Relaxed structures: V2SnO6

In V2SnO6, the spins of the V atoms were started parallel, alternating in sign from one plane of V to the next, or absent. Indices refer to the conventional cell of the ordered crystal (P-31m). The atoms, the lattice and the sizes of the moments relaxed in each state.

V2SnO6 (P-31m), spins ferromagnetic, relaxed in PBEsol:
{"group": "P-31m", "cell": {"a": 4.86, "c": 4.561}, "sites": [["O", "6k", 0, 0.349, 0.2666], ["Sn", "1a", 0, 0, 0], ["V", "2d", "1/3", "2/3", 0.5]]}

V2SnO6 (P-31m), spins alternating (0001) planes, relaxed in r2SCAN:
{"group": "P-31m", "cell": {"a": 4.889, "c": 4.514}, "sites": [["O", "6k", 0, 0.3461, 0.2656], ["Sn", "1a", 0, 0, 0], ["V", "2d", "1/3", "2/3", 0.5]]}

V2SnO6 (P-31m), spins alternating (0001) planes, relaxed in PBEsol:
{"group": "P-31m", "cell": {"a": 4.857, "c": 4.567}, "sites": [["O", "6k", 0, 0.3494, 0.2665], ["Sn", "1a", 0, 0, 0], ["V", "2d", "1/3", "2/3", 0.5]]}

V2SnO6 (started in P-31m), spins alternating (11-20) planes, relaxed in r2SCAN:
{"group": "C2/m", "cell": {"a": 4.858, "b": 8.354, "c": 4.6, "beta": 92.77}, "sites": [["O", "4i", 0.1577, 0.5, 0.2514], ["O", "8j", 0.181, 0.1726, 0.2723], ["Sn", "2a", 0, 0, 0], ["V", "4h", 0, 0.3522, 0.5]]}

V2SnO6 (started in P-31m), spins alternating (11-20) planes, relaxed in PBEsol:
{"group": "C2/m", "cell": {"a": 4.866, "b": 8.34, "c": 4.603, "beta": 92.32}, "sites": [["O", "4i", 0.1523, 0.5, 0.2524], ["O", "8j", 0.1811, 0.1745, 0.2734], ["Sn", "2a", 0, 0, 0], ["V", "4h", 0, 0.3492, 0.5]]}

V2SnO6 (P-31m), no spin, relaxed in r2SCAN:
{"group": "P-31m", "cell": {"a": 4.85, "c": 4.58}, "sites": [["O", "6k", 0, 0.3485, 0.2661], ["Sn", "1a", 0, 0, 0], ["V", "2d", "1/3", "2/3", 0.5]]}

V2SnO6 (P-31m), no spin, relaxed in PBEsol:
{"group": "P-31m", "cell": {"a": 4.839, "c": 4.609}, "sites": [["O", "6k", 0, 0.3514, 0.267], ["Sn", "1a", 0, 0, 0], ["V", "2d", "1/3", "2/3", 0.5]]}
